Relaxed structures from a DFT study of an adlayer of CO on Al-terminated Al3Ti(110)

They can include metastable forms and reference structures, such as a clean host or a free molecule. Learned potentials proposed many of the starting structures, and made any amorphous part.

A slab (Al66C21O21Ti18), relaxed in rev-vdW-DF2 with the first 48 atoms held:
126
Lattice="10.842 0 0 -2.7105 12.9145 0 0 0 25" pbc="T T F"
Al 1.355 2.152 6
Al 4.066 2.152 6
Al 6.776 2.152 6
Al 9.487 2.152 6
Al -1.355 6.457 6
Al 1.355 6.457 6
Al 4.066 6.457 6
Al 6.776 6.457 6
Al -1.355 10.762 6
Al 1.355 10.762 6
Al 4.066 10.762 6
Al 6.776 10.762 6
Al 0 0 7.355
Ti 2.711 0 7.355
Al 5.421 0 7.355
Ti 8.132 0 7.355
Ti 0 4.305 7.355
Al 2.71 4.305 7.355
Ti 5.421 4.305 7.355
Al 8.132 4.305 7.355
Al 0 8.61 7.355
Ti 2.711 8.61 7.355
Al 5.421 8.61 7.355
Ti 8.131 8.61 7.355
Al 1.355 2.152 8.71
Al 4.066 2.152 8.71
Al 6.776 2.152 8.71
Al 9.487 2.152 8.71
Al -1.355 6.457 8.71
Al 1.355 6.457 8.71
Al 4.066 6.457 8.71
Al 6.776 6.457 8.71
Al -1.355 10.762 8.71
Al 1.355 10.762 8.71
Al 4.066 10.762 8.71
Al 6.776 10.762 8.71
Ti 0 0 10.066
Al 2.711 0 10.066
Ti 5.421 0 10.066
Al 8.132 0 10.066
Al 0 4.305 10.066
Ti 2.71 4.305 10.066
Al 5.421 4.305 10.066
Ti 8.132 4.305 10.066
Ti 0 8.61 10.066
Al 2.711 8.61 10.066
Ti 5.421 8.61 10.066
Al 8.131 8.61 10.066
Al 1.349 2.178 11.403
Al 4.032 2.18 11.42
Al 6.76 2.15 11.434
Al 6.779 6.418 11.407
Al 9.484 6.407 11.431
Al 1.356 6.463 11.395
Al 4.057 6.486 11.432
Al 4.058 10.75 11.358
Al 1.354 10.781 11.401
Al 9.503 2.117 11.5
Al -1.345 10.74 11.462
Al 6.795 10.711 11.535
Al 5.549 8.502 12.625
Al -0.037 8.597 12.572
Al 8.097 12.863 12.572
Al 2.778 12.824 12.729
Al 2.647 4.403 12.761
Al 8.121 4.469 12.777
Ti 8.199 8.517 12.753
Ti 2.645 0.028 12.924
Ti 5.495 12.85 13.001
Ti 0.017 4.23 13.105
Ti 2.733 8.792 13.073
Ti 5.281 4.436 13.259
C 6.823 11.501 13.649
Al 1.534 2.22 14.127
Al 7.052 2.392 14.138
Al 4.271 10.819 14.064
C 1.203 0.146 14.213
Al 4.272 2.056 14.18
Al 9.423 6.515 14.204
Al 6.748 6.612 14.241
C 0.987 8.785 14.219
Al 1.239 6.629 14.251
C 4.44 8.635 14.279
C 1.472 12.892 14.286
C 8.876 3.545 14.44
Al 3.999 6.688 14.352
Al -1.402 10.685 14.415
Al 9.626 1.685 14.539
C 8.608 8.515 14.638
C 3.897 4.361 14.669
O 7.485 10.969 14.745
O 0.22 9.799 15.025
Al 1.867 10.544 15.02
C 5.335 12.7 14.985
O 0.408 0.879 15.125
C 0.557 4.143 15.06
C 6.007 4.495 15.147
O 5.086 9.626 15.208
O 1.612 12.256 15.47
Al 6.855 9.399 15.592
O 8.734 4.12 15.728
C 3.106 1.975 15.823
O 3.332 4.357 15.758
C 6.136 1.719 15.862
C 8.893 5.513 15.933
O 8.633 8.854 15.923
O 0.649 4.124 16.239
C 0.735 6.987 16.168
O 5.431 12.444 16.154
O 6.107 4.401 16.32
C 6.467 7.481 16.332
C 3.601 6.652 16.356
C -1.267 11.405 16.48
C 9.425 1.85 16.784
O 5.971 1.255 16.906
O 2.824 1.585 16.884
C 2.592 10.061 16.94
O 8.849 5.907 17.069
O 0.535 7.52 17.166
O 6.279 6.919 17.344
O 3.393 6.865 17.462
C 6.634 10.109 17.541
O -1.165 11.833 17.524
O 3.288 9.979 17.837
O 9.305 1.939 17.904
O 6.444 10.106 18.663

A slab (Al66C24O24Ti18), relaxed in rev-vdW-DF2 with the first 48 atoms held:
132
Lattice="10.842 0 0 -2.7105 12.9145 0 0 0 25" pbc="T T F"
Al 1.355 2.152 6
Al 4.066 2.152 6
Al 6.776 2.152 6
Al 9.487 2.152 6
Al -1.355 6.457 6
Al 1.355 6.457 6
Al 4.066 6.457 6
Al 6.776 6.457 6
Al -1.355 10.762 6
Al 1.355 10.762 6
Al 4.066 10.762 6
Al 6.776 10.762 6
Al 0 0 7.355
Ti 2.711 0 7.355
Al 5.421 0 7.355
Ti 8.132 0 7.355
Ti 0 4.305 7.355
Al 2.71 4.305 7.355
Ti 5.421 4.305 7.355
Al 8.132 4.305 7.355
Al 0 8.61 7.355
Ti 2.711 8.61 7.355
Al 5.421 8.61 7.355
Ti 8.131 8.61 7.355
Al 1.355 2.152 8.71
Al 4.066 2.152 8.71
Al 6.776 2.152 8.71
Al 9.487 2.152 8.71
Al -1.355 6.457 8.71
Al 1.355 6.457 8.71
Al 4.066 6.457 8.71
Al 6.776 6.457 8.71
Al -1.355 10.762 8.71
Al 1.355 10.762 8.71
Al 4.066 10.762 8.71
Al 6.776 10.762 8.71
Ti 0 0 10.066
Al 2.711 0 10.066
Ti 5.421 0 10.066
Al 8.132 0 10.066
Al 0 4.305 10.066
Ti 2.71 4.305 10.066
Al 5.421 4.305 10.066
Ti 8.132 4.305 10.066
Ti 0 8.61 10.066
Al 2.711 8.61 10.066
Ti 5.421 8.61 10.066
Al 8.131 8.61 10.066
Al 1.286 10.684 11.242
Al 4.111 10.754 11.227
Al 4.087 2.144 11.385
Al 6.8 2.089 11.442
Al 9.523 2.166 11.38
Al 1.321 6.485 11.385
Al 4.05 6.522 11.445
Al 6.776 10.785 11.402
Al -1.379 10.729 11.518
Al 1.441 2.19 11.566
Al 9.458 6.409 11.575
Al 6.736 6.54 11.665
Ti 5.383 4.218 12.72
Al 2.708 4.554 12.696
Al -0.158 8.566 12.73
Ti 8.004 8.703 12.7
Ti 0.316 12.746 12.688
Al 8.124 4.108 12.813
Al 5.274 8.871 12.801
Al 2.902 12.471 12.825
Al 0.357 0.067 12.871
Ti 2.515 8.859 12.875
Ti 5.531 12.884 12.878
C 1.64 10.873 13.154
Ti 0.012 4.302 13.38
C -1.427 9.902 13.533
C 6.592 7.592 13.597
C 4.144 3.395 13.917
O 4.592 0.696 13.962
Al 5.996 2.003 14.075
C 9.721 0.17 14.21
Al 5.088 6.412 14.158
C 4.323 12.025 14.181
Al 9.58 2.141 14.327
C 6.442 4.663 14.357
C 1.49 4.956 14.416
C 0.935 8.057 14.35
C 3.84 8.963 14.375
C -0.972 12.41 14.407
Al 0.226 10.682 14.572
Al 1.579 2.441 14.685
O 3.404 2.873 14.822
Al -0.531 6.702 14.764
Al 2.832 10.822 14.853
Al 2.63 7.261 15.025
Al 8.444 10.965 14.981
C 9.807 4.408 15.078
O 2.031 0.708 15.321
O 2.243 5.499 15.335
O 0.893 9.135 15.343
Al 5.644 11.007 15.328
Al 7.32 8.015 15.425
O 7.046 9.83 15.445
O 7.1 12.232 15.361
O 6.85 4.922 15.465
O 8.962 7.494 15.525
Al 3.829 0.377 15.603
O 4.215 9.691 15.573
O 1.481 11.571 15.824
C 6.156 1.946 16.152
O 9.364 4.444 16.191
C 9.431 1.896 16.417
C 4.905 6.324 16.368
C 1.472 3.139 16.738
C 4.777 1.697 16.83
O 7.158 1.76 16.842
C 5.961 7.441 16.843
C -0.109 6.55 16.943
C -1.466 10.591 16.86
C 2.521 8.037 16.97
O 4.346 5.556 17.099
C 5.306 11.55 17.368
O 9.783 1.564 17.454
O 1.262 3.691 17.704
O 4.356 2.285 17.808
O -0.887 10.447 17.831
O 5.656 8.031 17.863
O 2.47 8.468 18.017
O -0.173 6.696 18.067
O 5.171 11.975 18.406
C 1.98 11.901 19.102
O 1.001 12.245 19.558
C 7.351 9.694 19.708
O 7.232 8.997 20.593

A slab (Al66C24O24Ti18), relaxed in rev-vdW-DF2 with the first 48 atoms held:
132
Lattice="10.842 0 0 -2.7105 12.9145 0 0 0 25" pbc="T T F"
Al 1.355 2.152 6
Al 4.066 2.152 6
Al 6.776 2.152 6
Al 9.487 2.152 6
Al -1.355 6.457 6
Al 1.355 6.457 6
Al 4.066 6.457 6
Al 6.776 6.457 6
Al -1.355 10.762 6
Al 1.355 10.762 6
Al 4.066 10.762 6
Al 6.776 10.762 6
Al 0 0 7.355
Ti 2.711 0 7.355
Al 5.421 0 7.355
Ti 8.132 0 7.355
Ti 0 4.305 7.355
Al 2.71 4.305 7.355
Ti 5.421 4.305 7.355
Al 8.132 4.305 7.355
Al 0 8.61 7.355
Ti 2.711 8.61 7.355
Al 5.421 8.61 7.355
Ti 8.131 8.61 7.355
Al 1.355 2.152 8.71
Al 4.066 2.152 8.71
Al 6.776 2.152 8.71
Al 9.487 2.152 8.71
Al -1.355 6.457 8.71
Al 1.355 6.457 8.71
Al 4.066 6.457 8.71
Al 6.776 6.457 8.71
Al -1.355 10.762 8.71
Al 1.355 10.762 8.71
Al 4.066 10.762 8.71
Al 6.776 10.762 8.71
Ti 0 0 10.066
Al 2.711 0 10.066
Ti 5.421 0 10.066
Al 8.132 0 10.066
Al 0 4.305 10.066
Ti 2.71 4.305 10.066
Al 5.421 4.305 10.066
Ti 8.132 4.305 10.066
Ti 0 8.61 10.066
Al 2.711 8.61 10.066
Ti 5.421 8.61 10.066
Al 8.131 8.61 10.066
Al 6.765 10.75 11.343
Al -1.319 10.763 11.334
Al 9.522 2.149 11.421
Al 1.383 6.404 11.428
Al 4.045 6.463 11.402
Al 6.81 6.476 11.444
Al 1.352 10.726 11.387
Al 1.379 2.103 11.524
Al 6.829 2.111 11.469
Al -1.351 6.461 11.526
Al 3.978 10.816 11.542
Al 4.103 2.162 11.606
Al -0.141 8.613 12.626
Ti 2.654 8.564 12.631
Ti 8.043 8.75 12.639
Ti 5.479 12.777 12.641
Al 5.363 8.575 12.664
Al 8.125 12.644 12.659
Ti 5.534 4.495 12.798
Al 2.841 4.302 12.862
Al 8.271 4.311 12.872
Ti 0.237 12.719 12.938
Ti 0.112 4.255 12.972
Al 5.636 0.318 13.395
C 4.204 11.579 13.567
C 1.198 7.938 13.991
C -1.435 12.126 14.095
C 9.467 0.469 14.194
C 6.727 8.294 14.22
C 4.007 8.394 14.236
C -1.411 9.18 14.191
Al 7.793 1.87 14.341
C 6.852 3.885 14.251
Al 0.125 1.874 14.373
C 4.109 5.143 14.351
Al -0.118 6.587 14.546
Al 2.759 6.718 14.46
Al 8.045 6.841 14.499
Al 2.895 10.448 14.539
Al -0.039 10.626 14.531
C 1.386 12.264 14.478
C 9.825 3.964 14.578
C 1.232 4.393 14.614
O 1.438 9.328 14.579
Al 5.321 6.836 14.7
O 1.51 0.647 14.799
O 6.076 1.373 14.857
Al 8.163 10.758 14.853
O 6.733 9.586 15.042
Al 5.409 10.859 15.015
O -1.391 7.907 15.118
O 6.771 12.14 15.132
Al 3.208 1.006 15.407
Al 5.205 2.91 15.435
O 4.143 9.424 15.37
O 4.182 4.385 15.528
O 6.814 3.841 15.626
O 2.105 11.722 15.56
O 9.498 3.942 15.76
O 1.573 4.322 15.778
C 8.149 2.05 16.416
C 7.726 6.014 16.353
C 0.31 2.21 16.505
C 2.671 7.058 16.508
C -0.072 6.142 16.589
C 0.09 10.349 16.604
C 5.197 6.503 16.695
C 8.292 11.019 16.947
C 4.78 11.489 16.923
C 2.988 0.052 17.258
C 4.988 2.542 17.488
O 7.88 5.846 17.487
O 8.215 1.941 17.553
O 0.382 2.098 17.637
O 2.52 7.422 17.588
O 0.201 9.855 17.635
O -0.147 6.107 17.726
O 5.228 6.376 17.843
O 4.444 11.898 17.93
O 8.296 11.28 18.063
O 3.006 0.08 18.41
O 4.741 2.301 18.578
C 6.08 9.086 19.159
O 6.303 8.592 20.154

A slab (Al66C24O24Ti18), relaxed in rev-vdW-DF2 with the first 48 atoms held:
132
Lattice="10.842 0 0 -2.7105 12.9145 0 0 0 25" pbc="T T F"
Al 1.355 2.152 6
Al 4.066 2.152 6
Al 6.776 2.152 6
Al 9.487 2.152 6
Al -1.355 6.457 6
Al 1.355 6.457 6
Al 4.066 6.457 6
Al 6.776 6.457 6
Al -1.355 10.762 6
Al 1.355 10.762 6
Al 4.066 10.762 6
Al 6.776 10.762 6
Al 0 0 7.355
Ti 2.711 0 7.355
Al 5.421 0 7.355
Ti 8.132 0 7.355
Ti 0 4.305 7.355
Al 2.71 4.305 7.355
Ti 5.421 4.305 7.355
Al 8.132 4.305 7.355
Al 0 8.61 7.355
Ti 2.711 8.61 7.355
Al 5.421 8.61 7.355
Ti 8.131 8.61 7.355
Al 1.355 2.152 8.71
Al 4.066 2.152 8.71
Al 6.776 2.152 8.71
Al 9.487 2.152 8.71
Al -1.355 6.457 8.71
Al 1.355 6.457 8.71
Al 4.066 6.457 8.71
Al 6.776 6.457 8.71
Al -1.355 10.762 8.71
Al 1.355 10.762 8.71
Al 4.066 10.762 8.71
Al 6.776 10.762 8.71
Ti 0 0 10.066
Al 2.711 0 10.066
Ti 5.421 0 10.066
Al 8.132 0 10.066
Al 0 4.305 10.066
Ti 2.71 4.305 10.066
Al 5.421 4.305 10.066
Ti 8.132 4.305 10.066
Ti 0 8.61 10.066
Al 2.711 8.61 10.066
Ti 5.421 8.61 10.066
Al 8.131 8.61 10.066
Al 1.361 2.233 11.342
Al 9.346 2.201 11.345
Al 6.761 6.408 11.288
Al 4.045 10.76 11.325
Al 6.802 10.795 11.274
Al 4.045 2.164 11.448
Al -1.292 6.479 11.355
Al 1.4 6.496 11.351
Al 4.091 6.481 11.431
Al 6.735 2.115 11.469
Al 1.318 10.721 11.49
Al -1.363 10.713 11.609
Al 2.549 12.817 12.619
Ti 2.537 0.203 12.715
Al 0.001 8.622 12.726
Ti -0.001 4.52 12.845
Al 2.752 4.499 12.841
Ti 8.144 8.357 12.797
Ti 5.354 12.821 12.839
Ti 5.477 4.239 12.935
Al 8.19 4.596 12.854
Ti 2.947 8.655 12.896
Al 10.642 0.835 13.274
C 9.305 6.332 13.366
Al 5.595 9.529 13.373
C -1.474 9.8 13.521
Al 5.226 6.84 13.848
O 0.126 2.603 13.92
Al 6.905 2.102 14.205
C 1.208 8.147 14.224
C 6.737 8.09 14.163
O 6.126 11.121 14.238
C 6.592 4.996 14.294
Al 4.06 1.746 14.358
C 1.411 4.995 14.417
Al 1.875 10.832 14.384
Al 7.981 10.978 14.405
C 3.386 12.373 14.36
C -1.669 12.646 14.358
C 3.744 9.44 14.471
C 8.691 1.036 14.614
Al 2.513 6.695 14.617
C -0.325 12.43 14.599
C 4.537 4.139 14.703
Al 9.403 2.978 14.8
Al -0.161 6.591 14.85
O 5.655 0.869 14.885
Al 1.627 2.521 14.926
Al 8.134 7.036 15.196
O 1.118 9.283 15.187
O 7.163 5.425 15.358
O 0.285 11.515 15.37
O 1.511 4.17 15.557
Al -0.648 9.655 15.557
O 4.171 9.896 15.608
Al 4.883 11.7 15.583
O -1.197 7.926 15.698
O 8.497 0.359 15.803
O 4.238 4.369 15.849
C 5.001 6.926 15.957
O -0.881 5.531 16.196
C 6.892 2.76 16.325
C 8.387 10.454 16.318
C 0.913 1.248 16.387
C 9.76 4.215 16.394
C 3.932 1.937 16.575
C 2.213 6.904 16.631
O 5.05 7.276 17.051
C 3.249 12.135 17.092
O 0.787 0.667 17.365
O 6.77 3.069 17.409
C 7.904 7.126 17.394
O 7.823 10.517 17.381
O 9.675 3.754 17.525
C 5.65 11.021 17.561
O 3.69 1.811 17.686
O 2.035 7.067 17.745
C -0.221 9.805 17.698
O 2.322 12.083 17.751
O 8.013 7.285 18.508
O 5.478 10.739 18.655
O -0.586 9.99 18.765
C 1.441 3.793 18.947
O 1.234 4.636 19.677

A slab (Al66C24O24Ti18), relaxed in rev-vdW-DF2 with the first 48 atoms held:
132
Lattice="10.842 0 0 -2.7105 12.9145 0 0 0 25" pbc="T T F"
Al 1.355 2.152 6
Al 4.066 2.152 6
Al 6.776 2.152 6
Al 9.487 2.152 6
Al -1.355 6.457 6
Al 1.355 6.457 6
Al 4.066 6.457 6
Al 6.776 6.457 6
Al -1.355 10.762 6
Al 1.355 10.762 6
Al 4.066 10.762 6
Al 6.776 10.762 6
Al 0 0 7.355
Ti 2.711 0 7.355
Al 5.421 0 7.355
Ti 8.132 0 7.355
Ti 0 4.305 7.355
Al 2.71 4.305 7.355
Ti 5.421 4.305 7.355
Al 8.132 4.305 7.355
Al 0 8.61 7.355
Ti 2.711 8.61 7.355
Al 5.421 8.61 7.355
Ti 8.131 8.61 7.355
Al 1.355 2.152 8.71
Al 4.066 2.152 8.71
Al 6.776 2.152 8.71
Al 9.487 2.152 8.71
Al -1.355 6.457 8.71
Al 1.355 6.457 8.71
Al 4.066 6.457 8.71
Al 6.776 6.457 8.71
Al -1.355 10.762 8.71
Al 1.355 10.762 8.71
Al 4.066 10.762 8.71
Al 6.776 10.762 8.71
Ti 0 0 10.066
Al 2.711 0 10.066
Ti 5.421 0 10.066
Al 8.132 0 10.066
Al 0 4.305 10.066
Ti 2.71 4.305 10.066
Al 5.421 4.305 10.066
Ti 8.132 4.305 10.066
Ti 0 8.61 10.066
Al 2.711 8.61 10.066
Ti 5.421 8.61 10.066
Al 8.131 8.61 10.066
Al 4.072 2.207 11.342
Al 6.799 6.447 11.337
Al 4.059 6.493 11.344
Al 9.491 2.18 11.378
Al 9.483 6.413 11.361
Al 1.334 6.506 11.391
Al 4.064 10.729 11.424
Al 6.753 10.727 11.406
Al 1.404 2.168 11.462
Al 6.791 2.151 11.534
Al 1.366 10.78 11.458
Al -1.43 10.771 11.687
Al 5.386 0.177 12.74
Al 10.776 0.296 12.74
Al 8.119 4.212 12.738
Ti 5.412 4.404 12.652
Al 2.834 4.478 12.75
Al 5.473 8.541 12.71
Ti -0.039 12.881 12.676
Al -0.017 8.622 12.8
Ti 5.449 12.837 12.839
Ti 8.113 8.419 12.985
Ti 0.21 4.191 13.065
Ti 2.83 8.721 13.198
C -1.57 11.875 13.547
C 3.871 0.843 14.048
C 9.4 3.498 14.085
Al 6.788 6.219 14.065
Al 9.512 6.283 14.078
Al 4.103 6.546 14.126
Al 7.651 10.858 14.103
Al 2.19 2.216 14.217
Al 1.372 6.382 14.167
Al 4.691 10.655 14.173
C 1.236 9.288 14.265
C 3.689 12.392 14.332
C 9.21 0.243 14.414
C 4.252 3.857 14.385
C 5.634 3.829 14.521
Al 7.588 1.836 14.581
C 6.932 8.534 14.607
C -1.651 8.639 14.665
O 0.82 12.411 14.767
C 0.635 3.98 14.925
Al 2.143 11.165 14.886
C 3.428 8.664 15.102
O 9.084 2.826 15.278
O 3.504 3.125 15.284
O 6.443 0.544 15.404
O 6.201 2.961 15.43
O 0.886 9.902 15.372
Al -0.942 12.348 15.381
O 1.34 1.243 15.504
O 9.721 0.396 15.621
Al 4.866 1.621 15.574
O 6.502 8.572 15.741
O -1.322 8.749 15.803
Al -0.228 1.955 16.007
C 3.926 5.92 16.02
C 9.411 5.87 16.022
O 0.553 3.677 16.149
C 6.687 5.965 16.063
C 1.198 6.842 16.093
C 5.242 10.854 16.116
C 8.257 11.066 16.235
O 3.586 8.615 16.284
C 2.408 11.312 17.012
O 3.841 5.521 17.097
O 9.444 5.537 17.124
O 6.648 5.72 17.186
O 1.128 7.168 17.191
O 5.399 11.226 17.186
O 8.015 10.768 17.336
C 4.144 0.972 17.392
C -0.263 12.335 17.352
C 10.463 1.495 18.033
O 2.644 11.039 18.095
C 7.493 2.531 18.181
O -0.517 11.992 18.434
O 4.262 1.224 18.527
O 6.933 3.08 18.999
O 10.37 1.111 19.097
C 1.872 3.539 19.088
O 2.525 4.282 19.638

A slab (Al66C24O24Ti18), relaxed in rev-vdW-DF2 with the first 48 atoms held:
132
Lattice="10.842 0 0 -2.7105 12.9145 0 0 0 25" pbc="T T F"
Al 1.355 2.152 6
Al 4.066 2.152 6
Al 6.776 2.152 6
Al 9.487 2.152 6
Al -1.355 6.457 6
Al 1.355 6.457 6
Al 4.066 6.457 6
Al 6.776 6.457 6
Al -1.355 10.762 6
Al 1.355 10.762 6
Al 4.066 10.762 6
Al 6.776 10.762 6
Al 0 0 7.355
Ti 2.711 0 7.355
Al 5.421 0 7.355
Ti 8.132 0 7.355
Ti 0 4.305 7.355
Al 2.71 4.305 7.355
Ti 5.421 4.305 7.355
Al 8.132 4.305 7.355
Al 0 8.61 7.355
Ti 2.711 8.61 7.355
Al 5.421 8.61 7.355
Ti 8.131 8.61 7.355
Al 1.355 2.152 8.71
Al 4.066 2.152 8.71
Al 6.776 2.152 8.71
Al 9.487 2.152 8.71
Al -1.355 6.457 8.71
Al 1.355 6.457 8.71
Al 4.066 6.457 8.71
Al 6.776 6.457 8.71
Al -1.355 10.762 8.71
Al 1.355 10.762 8.71
Al 4.066 10.762 8.71
Al 6.776 10.762 8.71
Ti 0 0 10.066
Al 2.711 0 10.066
Ti 5.421 0 10.066
Al 8.132 0 10.066
Al 0 4.305 10.066
Ti 2.71 4.305 10.066
Al 5.421 4.305 10.066
Ti 8.132 4.305 10.066
Ti 0 8.61 10.066
Al 2.711 8.61 10.066
Ti 5.421 8.61 10.066
Al 8.131 8.61 10.066
Al -1.424 10.81 11.296
Al 3.998 10.842 11.288
Al 1.354 6.396 11.441
Al 1.309 10.768 11.411
Al 6.747 10.809 11.396
Al 4.098 2.15 11.486
Al 1.395 2.179 11.485
Al 6.814 2.195 11.515
Al 9.502 2.194 11.487
Al 6.784 6.401 11.502
Al -1.35 6.488 11.517
Al 4.08 6.466 11.493
Al 0.08 0.011 12.587
Ti 7.881 8.636 12.635
Al 5.178 9.032 12.611
Al 2.791 12.911 12.628
Ti 2.577 8.588 12.741
Al -0.241 8.929 12.661
Al 2.807 4.25 12.845
Al 8.231 4.377 12.896
Ti 0.069 12.821 12.921
Ti 5.498 12.868 12.883
Ti 5.505 4.423 13.423
Ti 0.097 4.433 13.522
C -1.815 9.403 14.1
Al 1.974 10.804 14.062
Al 7.477 10.826 14.067
Al 4.557 7.081 14.227
C 0.863 8.405 14.211
C 6.212 8.541 14.189
Al 1.879 6.523 14.267
C 3.429 9.161 14.327
C 3.566 12.17 14.313
C -1.859 12.281 14.292
Al 4.248 1.702 14.394
Al 9.679 1.794 14.378
Al 1.545 2.167 14.425
Al 6.94 2.165 14.388
Al 7.188 6.805 14.44
Al -0.596 6.926 14.538
O 8.787 8.012 14.663
C 6.108 12.669 14.683
C 4.078 4.419 14.817
C 0.591 12.527 14.763
O 5.881 0.642 14.88
O 0.472 0.68 14.902
C 9.478 4.503 14.87
O 0.842 9.663 15.113
O 6.268 9.82 15.079
Al -0.698 10.762 15.082
C 6.183 4.557 15.279
C 0.773 4.465 15.386
Al 4.827 11.002 15.434
O 3.788 9.473 15.531
O 3.529 4.397 15.892
O 8.922 4.489 15.948
O 6.132 12.306 15.934
O 0.594 12.158 15.978
C 2 7.063 16.204
C 4.653 6.982 16.268
C 4.387 2.035 16.446
C 9.791 2.074 16.442
C 1.714 2.063 16.52
C 7.093 2.183 16.468
O 6.323 4.589 16.459
C 7.435 6.863 16.512
O 0.908 4.524 16.562
C -0.673 6.821 16.65
C -1.678 10.658 16.913
O 2.048 7.598 17.224
C 3.866 11.567 17.275
O 4.671 6.994 17.413
O 1.757 1.76 17.622
O 4.425 2.007 17.591
O 7.176 1.962 17.589
O 9.83 2.066 17.585
O 7.4 7.24 17.594
O -0.607 6.96 17.781
O 8.438 10.8 17.778
O 3.181 12.074 18.021
C 5.571 9.603 19.045
O 0.529 9.869 19.038
C 1.551 9.744 19.513
O 5.923 9.116 20.004

A slab (Al66C24O24Ti18), relaxed in rev-vdW-DF2 with the first 48 atoms held:
132
Lattice="10.842 0 0 -2.7105 12.9145 0 0 0 25" pbc="T T F"
Al 1.355 2.152 6
Al 4.066 2.152 6
Al 6.776 2.152 6
Al 9.487 2.152 6
Al -1.355 6.457 6
Al 1.355 6.457 6
Al 4.066 6.457 6
Al 6.776 6.457 6
Al -1.355 10.762 6
Al 1.355 10.762 6
Al 4.066 10.762 6
Al 6.776 10.762 6
Al 0 0 7.355
Ti 2.711 0 7.355
Al 5.421 0 7.355
Ti 8.132 0 7.355
Ti 0 4.305 7.355
Al 2.71 4.305 7.355
Ti 5.421 4.305 7.355
Al 8.132 4.305 7.355
Al 0 8.61 7.355
Ti 2.711 8.61 7.355
Al 5.421 8.61 7.355
Ti 8.131 8.61 7.355
Al 1.355 2.152 8.71
Al 4.066 2.152 8.71
Al 6.776 2.152 8.71
Al 9.487 2.152 8.71
Al -1.355 6.457 8.71
Al 1.355 6.457 8.71
Al 4.066 6.457 8.71
Al 6.776 6.457 8.71
Al -1.355 10.762 8.71
Al 1.355 10.762 8.71
Al 4.066 10.762 8.71
Al 6.776 10.762 8.71
Ti 0 0 10.066
Al 2.711 0 10.066
Ti 5.421 0 10.066
Al 8.132 0 10.066
Al 0 4.305 10.066
Ti 2.71 4.305 10.066
Al 5.421 4.305 10.066
Ti 8.132 4.305 10.066
Ti 0 8.61 10.066
Al 2.711 8.61 10.066
Ti 5.421 8.61 10.066
Al 8.131 8.61 10.066
Al 4.049 2.166 11.343
Al 6.761 6.388 11.317
Al 9.529 2.155 11.435
Al 9.464 6.418 11.386
Al 1.323 6.514 11.366
Al 4.044 6.462 11.355
Al 1.417 10.742 11.389
Al 4.085 10.789 11.449
Al 6.746 10.774 11.385
Al 6.788 2.137 11.455
Al 1.393 2.183 11.468
Al -1.43 10.777 11.49
Al 5.394 0.163 12.72
Al 8.053 4.258 12.732
Al 2.67 4.432 12.707
Al 5.445 8.601 12.724
Al -0.138 8.698 12.653
Ti 0.04 12.729 12.704
Ti 8.245 0.054 12.908
Al 0.114 0.174 12.935
Ti 5.358 4.175 12.873
Ti 8.008 8.378 12.862
Ti -0.045 4.48 13.055
Ti 2.9 8.722 13.088
C -1.457 11.525 13.459
Al 6.679 6.189 14.049
Al 7.601 10.812 14.032
Al 2.001 1.869 14.087
Al 4.036 6.463 14.056
Al 1.31 6.708 14.147
C 1.161 9.032 14.071
C 3.862 3.584 14.232
Al 9.422 6.509 14.178
Al 4.814 10.809 14.229
Al 9.763 2.176 14.255
C 3.663 12.481 14.317
C 3.628 0.595 14.386
Al 6.94 2.2 14.351
C -1.734 8.774 14.389
O 0.429 1.228 14.543
C 9.294 4.273 14.48
C 6.907 8.475 14.539
O 0.858 12.068 14.637
C 8.804 0.095 14.812
C 5.166 3.474 14.775
Al 2.308 10.959 14.794
C 0.704 4.481 14.899
O 2.886 3.112 15.03
C 3.594 8.63 14.966
O 0.919 9.769 15.234
Al -0.592 10.968 15.214
O 6.233 0.703 15.294
O -1.372 9.141 15.53
O 8.89 4.391 15.695
O 6.604 8.529 15.712
C 3.815 5.83 15.95
O 8.927 0.118 16.005
Al 4.578 1.262 16.021
O 5.213 2.979 16.032
O 0.87 4.473 16.075
C 6.644 5.935 16.059
C 1.281 7.081 16.146
O 3.854 8.466 16.124
C 9.338 6.598 16.233
C 8.199 11.131 16.15
C 5.2 10.63 16.262
C 7.471 2.789 16.389
C 10.071 2.274 16.472
C 2.41 11.011 16.908
O 3.705 5.379 16.999
O 6.538 5.735 17.182
O 1.294 7.453 17.228
C -0.125 11.646 17.18
C 3.039 1.925 17.338
O 7.877 11.176 17.27
O 9.312 6.734 17.369
O 5.363 10.643 17.388
O -0.384 2.161 17.531
O 7.548 2.767 17.529
C 5.147 0.541 17.844
O 2.591 10.509 17.931
O 2.343 2.416 18.094
O -0.512 11.779 18.262
O 5.469 0.281 18.916
